Relaxed surfaces of Zr2I7Rb3 (C2/c)

Miller indices refer to the conventional cell with roughly a = 10.2 Å, b = 10.2 Å, c = 36.9 Å, beta = 96.6°. A slab's termination, or an adsorbate's site, needn't be the most stable one. Unless it was free, the lattice is the bulk crystal's, which may come from another functional.

A (001) slab (28 I, 12 Rb and 8 Zr atoms), relaxed in r2SCAN+rVV10 with the first 28 atoms held:
48
Lattice="7.2415 0 0 0.0003 7.2415 0 0 0 49.1393" pbc="T T F"
Rb 4.806 0.906 15.621
Rb 1.229 4.523 15.613
I 4.833 4.526 15.646
I 1.198 0.902 15.663
Rb 1.2 0.899 19.28
I 4.821 0.909 19.274
I 1.21 4.52 19.274
Rb 4.831 4.53 19.268
I 1.204 0.897 22.902
Rb 4.824 0.924 22.927
Rb 1.207 4.501 22.935
I 4.828 4.532 22.886
I 3.009 6.322 26.206
I 6.642 6.324 26.204
I 1.205 2.722 26.764
I 4.824 2.682 26.783
Zr 3.015 4.416 28.422
Zr 6.634 4.419 28.421
Zr 1.204 7.044 28.38
Zr 4.826 7.041 28.382
I 3.014 1.497 30.038
I 6.637 1.537 30.019
I 1.21 5.138 30.597
I 4.819 5.136 30.599
I 3.015 3.322 33.9
Rb 6.636 3.295 33.875
I 6.633 6.928 33.917
Rb 3.012 6.959 33.867
I 0.581 0.907 7.938
I 0.579 4.528 7.94
I 4.203 2.718 8.517
I 4.204 6.337 8.519
Zr 1.307 2.717 10.115
Zr 1.306 6.338 10.116
Zr 5.922 0.908 10.161
Zr 5.919 4.526 10.162
I 3.04 0.907 11.759
I 3.001 4.527 11.779
I 6.647 2.723 12.335
I 6.644 6.331 12.336
Rb 3.016 3.32 37.543
I 6.636 3.31 37.514
I 3.012 6.941 37.51
Rb 6.632 6.931 37.553
Rb 6.636 3.314 41.15
Rb 3.012 6.938 41.146
I 3.016 3.317 41.2
I 6.632 6.934 41.21

A (11-1) slab (56 I, 24 Rb and 16 Zr atoms), relaxed in r2SCAN+rVV10 with the first 31 atoms held:
96
Lattice="7.2415 0 0 -3.0226 36.7506 0 0 0 30.1454" pbc="T T F"
I 0.902 5.616 12.677
Rb 4.523 5.571 12.713
I 1.497 20.105 12.83
Zr 4.416 18.5 13.017
I -2.111 34.636 12.962
I 1.497 34.637 12.96
I -0.919 16.297 13.265
Zr 2.715 0.13 13.427
Zr 6.337 0.131 13.424
I 5.136 20.869 14.559
Zr -0.2 18.668 14.821
I 4.525 1.972 14.92
I 0.907 1.957 14.962
I 2.682 17.08 15.002
I -0.307 31.564 15.144
Rb 3.313 31.592 15.168
Rb 0.924 13.249 15.445
I 4.533 13.208 15.454
Rb -0.311 27.967 15.561
I 3.31 27.962 15.572
I 0.909 9.62 15.861
Rb 4.53 9.615 15.872
Rb 3.295 24.333 15.988
I -0.313 24.373 15.98
Rb 0.906 5.99 16.266
I 4.527 6.017 16.29
I 1.537 20.502 16.432
I -0.306 35.61 16.513
I 3.312 35.625 16.471
Zr 4.42 18.914 16.613
I -0.917 16.713 16.875
I -0.311 30.689 7.894
Rb 3.31 30.641 7.979
I 4.329 12.493 8.236
Rb 0.717 12.473 8.299
I 3.298 27.035 8.307
Rb -0.321 27.095 8.334
I 0.795 8.885 8.573
Rb 4.417 8.883 8.641
Rb 3.232 23.427 8.835
I -0.367 23.51 8.755
I 3.318 35.804 8.762
I 1.819 19.399 8.945
I 4.441 5.266 9.064
Rb 0.818 5.353 9.104
I -0.963 16.228 9.222
I -0.308 34.899 9.372
Zr 4.315 18.111 9.912
I 5.318 20.522 10.932
Zr -2.101 36.632 10.907
Zr 1.486 36.633 10.897
I 2.718 2.122 11.237
Zr -0.179 18.227 11.233
I 6.326 2.15 11.285
I 2.605 16.424 11.378
Rb -0.304 31.225 11.457
I 3.317 31.204 11.519
Rb 4.433 12.854 11.828
I 0.804 12.802 11.85
I -0.289 27.589 11.939
Rb 3.332 27.573 11.927
Rb 0.863 9.214 12.24
I 4.483 9.208 12.244
Rb -0.258 23.964 12.355
I 3.349 23.968 12.392
Zr 4.525 0.785 17.82
Zr 0.908 0.776 17.854
I 5.139 21.269 18.236
I 6.332 3.047 18.264
I 2.722 3.05 18.266
Zr -0.168 19.052 18.488
I 2.646 17.503 18.721
Rb -0.343 32.025 18.682
I 3.276 31.995 18.768
I 0.815 13.589 19.045
Rb 4.421 13.603 19.022
I -0.308 28.425 19.211
Rb 3.312 28.41 19.171
Rb 0.857 9.999 19.477
I 4.477 10.021 19.516
Rb -0.272 24.815 19.554
I 3.357 24.826 19.6
I 0.882 6.414 19.894
Rb 4.502 6.409 19.914
I 1.627 21.172 20.077
I -2.109 35.575 20.074
I 1.504 35.614 20.114
Zr 4.408 19.354 20.27
Zr 2.729 1.108 20.365
Zr 6.327 1.106 20.363
I -1.111 17.037 20.566
Zr -0.041 19.451 21.554
I 4.53 2.886 21.852
I 5.26 21.357 22.249
I 0.906 2.004 22.471
I 2.481 18.271 22.572

A (11-3) slab (56 I, 24 Rb and 16 Zr atoms), relaxed in r2SCAN+rVV10 with the first 48 atoms held:
96
Lattice="7.2415 0 0 -3.0221 41.0191 0 0 0 31.8572" pbc="T T F"
I 0.91 16.924 12.836
Rb 4.531 16.924 12.847
I 1.498 28.982 12.765
Zr 4.417 27.544 13.503
Zr 2.716 7.183 13.885
Zr 6.338 7.183 13.882
Rb 2.719 1.178 14.104
I -2.104 30.304 14.115
I 6.34 1.148 14.155
I 0.912 4.918 14.237
I 4.521 4.919 14.234
Rb 3.296 34.049 14.239
I -0.313 34.084 14.217
I 0.898 21.806 14.407
Rb 4.502 21.837 14.395
Rb 0.907 13.666 14.488
I 4.527 13.701 14.5
I -0.918 25.569 14.507
I 4.526 9.432 14.637
I 0.907 9.433 14.681
Zr -0.2 28.334 15.133
I -0.3 38.947 15.79
Rb 3.321 38.947 15.802
I 2.683 26.91 15.859
I 1.538 30.617 15.998
Rb 0.9 18.58 16.055
I 4.521 18.58 16.067
Zr 4.42 29.193 16.724
I 2.717 7.076 17.22
I 6.336 7.075 17.176
I -2.102 31.959 17.35
I 2.716 2.807 17.357
Rb 6.336 2.842 17.369
Rb -0.281 35.69 17.462
I 3.323 35.721 17.45
I 2.722 11.589 17.623
I 6.331 11.59 17.621
I 4.533 23.443 17.64
Rb 0.925 23.479 17.618
I 0.903 15.36 17.703
I -0.916 27.224 17.742
Rb 4.524 15.33 17.753
Zr 0.905 9.325 17.976
Zr 4.527 9.325 17.972
Zr -0.196 29.983 18.355
Rb -0.31 40.603 19.01
I 3.311 40.603 19.022
I 2.723 28.545 19.093
I 0.861 18.489 7.971
Rb 4.482 18.411 8.069
I 1.767 26.877 9.399
I 4.528 15.17 9.614
Rb 0.906 15.265 9.611
I 6.337 4.495 9.933
Zr 4.298 26.086 10.74
I 2.713 3.903 10.789
I -0.991 24.071 10.772
I -1.92 28.703 10.811
I -0.309 40.525 10.906
Rb 3.312 40.517 10.982
I 2.717 8.278 11.126
I 6.33 8.317 11.16
Rb 0.829 20.173 11.164
I 4.441 20.19 11.171
I 0.937 12.051 11.251
Rb 4.557 12.018 11.372
Zr 0.922 6.064 11.609
Zr 4.509 6.061 11.607
Zr -0.181 26.656 11.923
I 3.309 37.248 12.542
Rb -0.312 37.302 12.557
I 2.607 25.014 12.714
I 1.614 32.513 19.143
Rb 4.533 20.225 19.3
I 0.912 20.279 19.315
Zr 4.401 30.871 19.935
Zr 2.734 10.447 20.25
Zr 6.321 10.444 20.248
Rb 2.686 4.49 20.485
I 6.306 4.457 20.606
I 0.912 8.191 20.697
I 4.526 8.231 20.731
I -0.221 37.337 20.686
Rb 3.392 37.354 20.693
Rb 0.909 17.01 20.875
I 4.529 17.002 20.951
I -1.1 28.824 21.046
I 4.53 12.605 21.068
Zr -0.077 31.441 21.117
I -2.029 33.456 21.086
I 0.905 12.013 21.924
Rb 6.337 1.243 22.246
I 2.715 1.338 22.243
I 2.454 30.65 22.458
Rb -0.261 39.116 23.788
I 3.36 39.038 23.886

A (112) slab (56 I, 24 Rb and 16 Zr atoms), relaxed in r2SCAN+rVV10 with the first 41 atoms held:
96
Lattice="7.2415 0 0 -3.0235 40.4878 0 0 0 30.6657" pbc="T T F"
I 1.536 24.442 12.915
I -0.302 32.781 12.89
Rb 3.319 32.772 12.897
I 2.721 20.724 13.139
I 0.909 12.407 13.161
Rb 4.53 12.398 13.168
Zr -0.198 22.182 13.837
I -0.92 19.441 14.524
I 3.316 36.033 14.463
Rb -0.305 36.091 14.456
I -0.307 40.312 14.507
I 3.311 40.347 14.48
Rb 3.294 27.919 14.582
I -0.314 27.958 14.596
Rb 0.924 15.7 14.744
I 4.532 15.661 14.729
I 0.907 3.272 14.846
I 4.525 3.307 14.818
I 5.137 24.178 14.801
Rb 4.523 7.528 14.869
I 0.902 7.586 14.863
Zr 4.416 21.437 15.489
I 1.496 22.895 16.186
Rb -0.312 31.221 16.157
I 3.309 31.212 16.164
Rb 0.899 10.847 16.429
I 4.52 10.837 16.435
I 2.682 19.177 16.41
Zr 0.904 0.584 16.754
Zr 4.526 0.587 16.752
Zr -0.201 20.617 17.104
I -2.112 38.25 17.513
I 1.496 38.252 17.512
I -0.308 34.488 17.722
I -0.918 17.868 17.8
Rb -0.283 26.348 17.839
Rb 3.312 34.499 17.757
I 3.321 26.376 17.857
I 0.897 14.112 17.998
Rb 4.501 14.14 18.016
I 5.136 22.62 18.055
I -0.355 30.992 8.05
I 6.339 3.943 8.123
Rb 3.266 31.069 8.137
I 2.713 2.881 8.162
I 0.855 10.665 8.333
Rb 4.476 10.735 8.399
Rb -0.323 34.272 9.579
I 3.298 34.351 9.584
I 2.444 22.646 9.657
Rb 0.845 13.947 9.874
I 4.466 14.011 9.869
Zr 0.915 3.485 10.378
Zr 4.514 3.491 10.37
Zr -0.139 23.497 10.906
I 5.202 25.554 10.951
I 0.908 0.701 11.071
I 4.522 0.706 11.066
I -1.102 20.892 11.195
I -0.314 37.498 11.17
Rb 3.306 37.558 11.226
I 3.24 29.424 11.316
Rb -0.376 29.474 11.318
I 0.802 17.19 11.453
Rb 4.402 17.23 11.505
Rb 0.868 9.13 11.583
I 4.489 9.082 11.579
I 2.717 5.227 11.811
I 6.328 5.243 11.86
Zr 4.411 22.998 12.214
Zr 2.716 2.37 12.68
Zr 6.335 2.397 12.659
Rb 0.874 6.018 18.065
I 4.495 6.021 18.154
I 2.72 2.261 18.333
I 6.33 2.266 18.33
Zr 4.4 19.865 18.812
Zr -0.292 39.952 19.028
Zr 3.294 39.957 19.02
Rb 3.318 29.638 19.429
I -0.303 29.576 19.453
I 2.62 17.335 19.609
I 1.602 21.25 19.551
I 0.843 9.225 19.728
Rb 4.464 9.286 19.715
Zr -0.162 18.982 20.37
Rb -0.31 32.849 20.916
I 3.311 32.928 20.983
I 4.526 0.049 21.246
Rb 0.792 12.512 21.194
I 4.405 12.561 21.27
I -2.123 39.432 21.261
I 5.361 21.062 21.44
I -0.987 16.433 21.564
Zr 4.305 18.451 21.569
I 1.779 19.222 22.916

A (112) slab (84 I, 36 Rb and 24 Zr atoms), relaxed in r2SCAN+rVV10 with the first 43 atoms held:
144
Lattice="7.2415 0 0 -3.0235 40.4878 0 0 0 37.1953" pbc="T T F"
I 1.496 22.895 16.186
Rb -0.312 31.221 16.157
I 3.309 31.212 16.164
Rb 0.899 10.847 16.429
I 4.52 10.837 16.435
I 2.682 19.177 16.41
Zr 0.904 0.584 16.754
Zr 4.526 0.587 16.752
Zr -0.201 20.617 17.104
I -2.112 38.25 17.513
I 1.496 38.252 17.512
I -0.308 34.488 17.722
I -0.918 17.868 17.8
Rb -0.283 26.348 17.839
Rb 3.312 34.499 17.757
I 3.321 26.376 17.857
I 0.897 14.112 17.998
Rb 4.501 14.14 18.016
Rb 0.906 5.989 18.098
I 4.526 6 18.133
I 5.136 22.62 18.055
I 2.722 2.236 18.343
I 6.33 2.238 18.342
Zr 4.419 19.871 18.751
Zr -0.308 39.901 19.103
Zr 3.314 39.903 19.101
I 1.536 21.311 19.445
Rb 3.319 29.641 19.426
I -0.302 29.65 19.42
I 0.909 9.276 19.691
Rb 4.53 9.267 19.698
I 2.722 17.593 19.669
Zr -0.198 19.051 20.367
I 3.316 32.901 20.993
Rb -0.305 32.96 20.986
I -0.307 37.181 21.037
I 3.311 37.216 21.009
I -0.919 16.31 21.054
I -0.314 24.827 21.126
Rb 3.294 24.788 21.111
I 4.532 12.53 21.259
Rb 0.924 12.569 21.274
I 5.138 21.047 21.331
I -0.409 30.942 8.036
Rb 3.212 31.001 8.117
I 2.708 2.903 8.307
I 6.334 3.974 8.295
I 0.816 10.684 8.358
Rb 4.436 10.744 8.413
Rb -0.38 34.23 9.548
I 3.241 34.297 9.537
I 2.502 22.825 9.625
Rb 0.807 13.98 9.873
I 4.428 14.035 9.86
Zr 0.91 3.453 10.536
Zr 4.509 3.455 10.529
I 5.291 25.624 10.887
Zr -0.004 23.615 10.993
I -1.092 21.014 11.101
I 0.902 0.657 11.16
I 4.518 0.656 11.16
I -0.352 37.455 11.152
Rb 3.269 37.484 11.217
I 3.187 29.33 11.289
Rb -0.425 29.41 11.299
I 0.792 17.233 11.439
Rb 4.396 17.254 11.52
I 4.456 9.028 11.57
Rb 0.835 9.126 11.597
I 2.714 5.159 12.006
I 6.32 5.173 12.058
Zr 4.428 23.105 12.156
Zr 2.71 2.284 12.814
Zr 6.33 2.311 12.794
I -0.373 32.717 12.845
Rb 3.248 32.68 12.825
I 1.709 24.738 12.932
I 2.661 20.839 13.011
I 0.854 12.415 13.149
Rb 4.475 12.376 13.126
Zr -0.15 22.228 13.749
I 3.279 35.943 14.439
Rb -0.342 36.012 14.432
I -0.929 19.508 14.483
I 3.312 40.209 14.547
I -0.351 27.966 14.608
Rb 3.277 27.951 14.612
I -0.309 40.181 14.555
I 4.498 15.642 14.723
Rb 0.885 15.72 14.728
I 5.157 24.243 14.721
Rb 4.533 7.537 14.887
I 0.916 7.582 14.884
I 0.902 3.178 15.008
I 4.52 3.186 14.992
Zr 4.41 21.502 15.433
I 0.907 0.215 21.323
I 4.525 0.249 21.314
Rb 4.487 4.413 21.396
I 0.867 4.454 21.383
Zr 4.426 18.299 22.031
Rb -0.283 28.095 22.727
I 3.337 28.068 22.705
I 1.493 19.675 22.778
Rb 0.84 7.677 22.979
I 4.46 7.704 22.981
I 2.692 16.01 23.006
Zr -2.118 38.143 23.175
Zr 1.502 38.171 23.154
Zr -0.193 17.37 23.726
I -2.112 35.302 24.011
I 1.501 35.319 24.058
Rb -0.23 23.18 24.324
I -0.257 31.427 24.29
Rb 3.364 31.355 24.272
I -0.922 14.625 24.424
I 3.373 23.22 24.395
I 0.799 10.925 24.514
Rb 0.847 2.966 24.637
Rb 4.426 10.982 24.561
I 4.467 3.026 24.687
I 5.148 19.383 24.658
I -0.307 39.85 24.749
I 3.309 39.856 24.746
Zr 4.401 16.643 25.415
Zr -0.297 37.074 25.476
Zr 3.301 37.081 25.468
I -0.249 26.405 25.981
Rb 3.372 26.474 25.967
I 2.616 14.12 26.203
I 1.598 18.043 26.152
I 0.788 6.15 26.317
Rb 4.409 6.229 26.298
Zr -0.158 15.776 26.971
Rb -0.249 29.696 27.436
I 3.371 29.761 27.498
I -2.122 36.663 27.73
I 1.504 37.711 27.676
Rb 0.711 9.432 27.763
I 4.318 9.494 27.852
I 5.358 17.853 28.043
I -0.977 13.238 28.195
Zr 4.303 15.239 28.165
I 1.785 16.013 29.513

A (11-2) slab (56 I, 24 Rb and 16 Zr atoms), relaxed in r2SCAN+rVV10 with the first 42 atoms held:
96
Lattice="7.2415 0 0 -3.0224 38.2641 0 0 0 28.9732" pbc="T T F"
Rb 0.924 13.638 11.807
I 4.533 13.6 11.823
Zr 4.42 19.422 11.889
Zr 2.715 0.373 12.292
Zr 6.337 0.374 12.289
I -2.111 36.346 12.257
I 1.498 36.347 12.255
I -0.917 17.309 12.56
I -0.301 29.194 12.611
Rb 3.32 29.191 12.622
Rb 4.53 10.149 12.91
I 0.909 10.152 12.898
I 5.138 22.042 12.971
I 4.525 2.463 13.412
I 0.907 2.457 13.455
Zr -0.197 19.925 13.629
Rb -0.282 25.702 13.71
I 3.322 25.734 13.704
Rb 0.906 6.662 13.978
I 4.527 6.694 13.996
I 2.722 18.384 14.114
I 1.497 22.049 14.859
I -0.307 33.739 14.977
Rb 3.313 33.771 14.995
I 0.897 14.699 15.269
Rb 4.501 14.731 15.263
Zr 4.417 20.508 15.344
I 3.313 37.976 15.518
I -0.306 37.97 15.561
I -0.919 18.391 16.002
Rb -0.311 30.284 16.064
I 3.31 30.281 16.075
Rb 0.899 11.242 16.351
I 4.52 11.239 16.362
I 5.136 23.124 16.413
Zr 0.904 1.795 16.685
Zr 4.527 1.796 16.681
I 2.722 4.086 16.719
I 6.33 4.087 16.716
Zr -0.2 21.011 17.084
I -0.313 26.833 17.15
Rb 3.295 26.795 17.166
I 1.745 19.41 7.68
I 3.315 36.669 7.937
I -0.32 31.57 8.018
Rb 3.301 31.56 8.111
Rb 4.621 12.539 8.427
I 1.005 12.621 8.356
I -1.058 16.449 8.568
I -0.309 35.93 8.685
Zr 4.247 18.439 8.942
Rb -0.327 28.132 9.139
I 3.293 28.084 9.124
Rb 0.974 9.136 9.419
I 4.595 9.058 9.397
I 5.343 20.988 9.406
I 2.717 1.922 9.761
I 6.331 1.958 9.803
Zr -2.1 37.922 9.86
Zr 1.486 37.92 9.858
Zr -0.183 18.772 10.164
I -0.345 24.69 10.241
Rb 3.262 24.649 10.268
I 0.975 5.672 10.493
Rb 4.595 5.637 10.599
I 2.521 17.031 10.672
I 1.614 20.886 11.305
Rb -0.308 32.687 11.441
I 3.313 32.684 11.509
I 0.907 7.749 17.464
Rb 4.528 7.746 17.532
I 2.606 19.547 17.668
I 1.699 23.402 18.301
Rb -0.376 34.796 18.375
I 3.244 34.761 18.48
I 4.564 15.743 18.732
Rb 0.958 15.784 18.705
Zr 4.402 21.661 18.809
Zr 2.733 2.513 19.115
Zr 6.32 2.511 19.113
I 0.911 0.211 19.17
I 4.525 0.247 19.212
I -1.124 19.445 19.567
Rb 3.246 31.297 19.554
I -0.375 31.375 19.576
I 0.926 12.349 19.849
Rb 4.547 12.301 19.834
Zr -0.027 21.994 20.031
I 4.529 4.503 20.288
I 5.277 23.984 20.405
Rb -0.401 27.894 20.546
I 3.215 27.812 20.617
Rb 0.918 8.873 20.862
I 0.905 3.764 21.036
I 4.539 8.863 20.955
I 2.474 21.023 21.293

A (110) slab (56 I, 24 Rb and 16 Zr atoms), relaxed in r2SCAN+rVV10 with the first 42 atoms held:
96
Lattice="7.2415 0 0 -3.0229 36.6326 0 0 0 29.459" pbc="T T F"
Zr 4.419 18.859 12.024
I 1.536 20.452 12.158
Zr 2.715 0.468 12.429
Zr 6.337 0.47 12.426
I -0.314 24.336 12.475
Rb 3.294 24.294 12.475
Rb 4.523 5.943 12.797
I 0.902 5.995 12.77
Rb -0.312 27.941 12.771
I 3.309 27.935 12.78
Rb 0.899 9.6 13.071
I 4.52 9.593 13.08
I -0.308 31.551 13.068
Rb 3.313 31.574 13.096
I 0.897 13.21 13.373
Rb 4.501 13.242 13.379
I 2.722 17.058 13.693
Zr -0.198 18.669 13.825
I 5.138 20.877 14.015
I 0.907 1.959 14.292
I 4.525 1.981 14.254
I -0.307 35.249 15.205
I 3.312 35.272 15.167
I -0.919 16.353 15.444
Zr 4.416 18.561 15.634
I 1.497 20.172 15.766
Rb -0.283 23.988 16.08
I 3.321 24.02 16.086
Rb 0.906 5.656 16.363
I 4.526 5.679 16.391
I -0.301 27.637 16.379
Rb 3.32 27.63 16.388
I 0.909 9.296 16.679
Rb 4.53 9.289 16.688
I 3.316 31.235 16.689
Rb -0.304 31.287 16.662
Zr 0.904 0.128 17.033
Zr 4.526 0.129 17.03
Rb 0.924 12.936 16.983
I 4.532 12.894 16.984
I 2.682 16.779 17.301
Zr -0.201 18.371 17.435
I 6.342 0.318 7.634
I -1.051 17.445 7.824
I -0.308 35.843 8.095
I 1.718 20.544 8.214
Zr 4.243 19.127 8.924
Rb -0.169 24.702 8.901
I 3.44 24.699 8.88
I 4.492 6.29 9.149
I -0.239 28.307 9.119
Rb 0.87 6.355 9.212
Rb 3.381 28.302 9.169
I 0.898 9.922 9.405
Rb -0.271 31.92 9.441
Rb 4.518 9.893 9.471
I 3.348 31.91 9.456
Rb 0.912 13.488 9.788
I 4.54 13.482 9.75
Zr 0.915 0.66 9.91
Zr 4.516 0.665 9.9
I 2.532 17.161 9.997
Zr -0.193 18.968 10.197
I 5.308 21.286 10.357
I 2.717 2.808 10.619
I 6.328 2.834 10.7
I -2.108 34.963 11.599
I 1.495 34.966 11.592
I -0.904 16.655 11.793
I 5.122 20.575 17.666
I 2.723 2.264 17.867
I 6.327 2.267 17.86
I -2.109 34.396 18.759
I 1.501 34.422 18.84
I -1.09 15.945 19.102
Zr 4.412 18.262 19.262
I 1.687 20.069 19.462
Zr 3.303 36.57 19.549
Zr -0.298 36.565 19.559
I -0.322 23.748 19.709
Rb 3.306 23.742 19.671
I 0.87 5.32 20.003
Rb 4.49 5.311 20.018
Rb -0.3 27.337 19.988
I 3.321 27.308 20.054
Rb 3.348 30.875 20.247
Rb 0.837 8.929 20.29
I 4.458 8.923 20.34
I -0.273 30.94 20.31
Zr -0.024 18.103 20.535
I 0.778 12.531 20.579
Rb 4.387 12.529 20.558
I 2.5 16.686 21.245
I 4.526 1.387 21.364
I 5.269 19.785 21.635
I 0.9 0.28 21.825

A (111) slab (56 I, 24 Rb and 16 Zr atoms), relaxed in r2SCAN+rVV10 with the first 38 atoms held:
96
Lattice="7.2415 0 0 -3.0232 37.9231 0 0 0 31.5222" pbc="T T F"
I -0.308 33.938 13.106
Rb 3.312 33.954 13.138
Zr 4.416 20.697 13.153
Rb 0.924 14.917 13.407
I 4.532 14.876 13.4
Zr 2.715 1.584 13.534
Zr 6.337 1.586 13.532
I 1.496 22.253 13.589
I 2.682 18.629 14.45
Rb -0.283 25.939 14.623
I 3.321 25.97 14.636
I 0.902 6.945 14.921
Rb 4.523 6.889 14.938
Zr -0.201 20.167 14.885
I 5.136 22.304 15.478
I 0.907 2.693 15.648
I 4.525 2.722 15.614
I -0.302 29.464 15.611
Rb 3.319 29.456 15.62
Rb 0.899 10.427 15.903
I 4.52 10.419 15.911
I -0.307 37.161 15.908
I 3.311 37.19 15.875
I -0.918 17.579 16.044
Zr 4.419 19.716 16.637
I 3.316 32.938 16.601
Rb -0.305 32.994 16.584
I 0.897 13.913 16.886
Rb 4.501 13.944 16.899
I 1.536 21.254 17.072
I 2.722 17.63 17.933
Zr 0.904 0.374 17.99
Zr 4.526 0.376 17.988
I -0.314 25.007 18.122
Rb 3.294 24.966 18.115
Rb 0.906 5.929 18.384
I 4.526 5.946 18.416
Zr -0.198 19.186 18.369
I 0.906 8.886 7.956
Rb 4.526 8.973 7.991
I 2.712 2.482 8.819
I -0.986 20.069 8.753
Rb 0.895 12.386 8.899
I 4.515 12.461 8.869
I 6.338 1.361 9.019
I 1.798 23.095 9.728
I 0.872 15.86 9.884
Rb 4.498 15.911 9.947
Zr 4.307 21.543 10.132
I 2.606 19.419 10.847
Zr 0.891 2.316 11.115
Zr 4.541 2.32 11.106
I -0.384 26.986 11.142
Rb 3.218 26.938 11.176
Rb 0.933 7.942 11.427
I 4.552 7.906 11.41
Zr -0.187 21.15 11.379
I 5.308 23.377 11.999
Rb -0.343 30.457 12.12
I 3.278 30.47 12.09
I 2.726 4.263 12.349
I 6.334 4.258 12.27
I -2.116 37.59 12.258
I 1.501 37.593 12.256
I 0.918 11.431 12.4
Rb 4.538 11.406 12.389
I -0.896 18.579 12.494
I 5.114 21.304 19.028
Rb -0.32 28.477 19.133
I 3.3 28.452 19.122
I 1.492 35.62 19.173
I 2.717 2.29 19.266
I 6.334 2.293 19.264
I -2.116 35.625 19.253
I 0.94 9.413 19.432
Rb 4.561 9.426 19.402
I -1.09 16.507 19.523
Zr 4.405 18.733 20.143
Rb 3.285 31.941 20.095
I -0.334 31.977 20.112
Rb 1 12.945 20.346
I 4.602 12.897 20.38
Zr -0.323 37.563 20.416
Zr 3.327 37.567 20.407
I 1.612 20.464 20.675
Zr -0.089 18.341 21.39
Rb -0.28 23.972 21.575
I 3.346 24.023 21.638
I 2.42 16.788 21.794
I 0.903 0.599 22.503
Rb 3.323 27.497 22.623
I -0.297 27.422 22.653
I 1.506 37.401 22.703
I 5.204 19.815 22.769
Rb -0.308 30.91 23.531
I 3.312 30.997 23.567

A (11-1) slab (56 I, 24 Rb and 16 Zr atoms), relaxed in r2SCAN+rVV10 with the first 36 atoms held:
96
Lattice="7.2415 0 0 -3.0226 36.7506 0 0 0 31.4334" pbc="T T F"
I 1.497 20.105 12.83
Zr 4.416 18.5 13.017
I -2.111 34.636 12.962
I 1.497 34.637 12.96
I -0.919 16.297 13.265
Zr 2.715 0.13 13.427
Zr 6.337 0.131 13.424
I 5.136 20.869 14.559
Zr -0.2 18.668 14.821
I 4.525 1.972 14.92
I 0.907 1.957 14.962
I 2.682 17.08 15.002
I -0.307 31.564 15.144
Rb 3.313 31.592 15.168
Rb 0.924 13.249 15.445
I 4.533 13.208 15.454
Rb -0.311 27.967 15.561
I 3.31 27.962 15.572
I 0.909 9.62 15.861
Rb 4.53 9.615 15.872
Rb 3.295 24.333 15.988
I -0.313 24.373 15.98
Rb 0.906 5.99 16.266
I 4.527 6.017 16.29
I 1.537 20.502 16.432
I -0.306 35.61 16.513
I 3.312 35.625 16.471
Zr 4.42 18.914 16.613
I -0.917 16.713 16.875
Zr 0.904 0.7 18.009
Zr 4.527 0.701 18.006
I 5.138 21.284 18.168
Zr -0.197 19.082 18.416
I 2.722 2.944 18.473
I 6.33 2.946 18.471
I 2.722 17.476 18.603
I -0.326 30.746 7.897
Rb 3.295 30.713 7.982
Rb -0.346 27.149 8.332
I 3.275 27.1 8.306
Rb 3.22 23.499 8.828
I -0.383 23.563 8.756
I 3.314 35.755 8.785
I 1.797 19.386 8.944
I -0.992 16.213 9.226
I -0.31 34.898 9.376
Zr 4.305 18.115 9.915
I 5.317 20.527 10.928
Zr -2.101 36.634 10.904
Zr 1.485 36.632 10.902
I 2.717 2.125 11.233
Zr -0.188 18.225 11.228
I 6.329 2.151 11.278
I 2.598 16.427 11.383
Rb -0.313 31.236 11.464
I 3.308 31.213 11.526
I 0.867 12.782 11.833
Rb 4.496 12.798 11.876
I -0.303 27.604 11.944
Rb 3.318 27.587 11.929
I 4.53 9.189 12.217
Rb 0.91 9.205 12.261
Rb -0.27 23.977 12.354
I 3.338 23.981 12.393
I 0.946 5.628 12.664
Rb 4.565 5.601 12.76
Rb -0.346 31.981 18.674
I 3.273 31.953 18.769
I 0.881 13.601 19.04
Rb 4.489 13.605 19.079
I -0.311 28.393 19.216
Rb 3.31 28.377 19.172
Rb 0.901 9.995 19.505
I 4.522 9.978 19.49
Rb -0.277 24.783 19.558
I 3.352 24.8 19.601
I 0.911 6.368 19.908
Rb 4.532 6.346 19.97
I 1.621 21.155 20.05
Zr 4.407 19.357 20.206
I -2.11 35.431 20.156
I 1.503 35.457 20.2
Zr 6.32 0.948 20.529
Zr 2.734 0.95 20.532
I -1.098 17.055 20.505
Zr -0.086 19.467 21.518
I 4.529 2.684 22.058
I 5.211 21.369 22.208
I 2.423 18.196 22.49
I 0.905 1.827 22.649
Rb 0.999 14.083 22.606
I 4.602 14.019 22.677
Rb 4.565 10.433 23.101
I 0.944 10.482 23.127
I 4.545 6.836 23.537
Rb 0.924 6.869 23.452
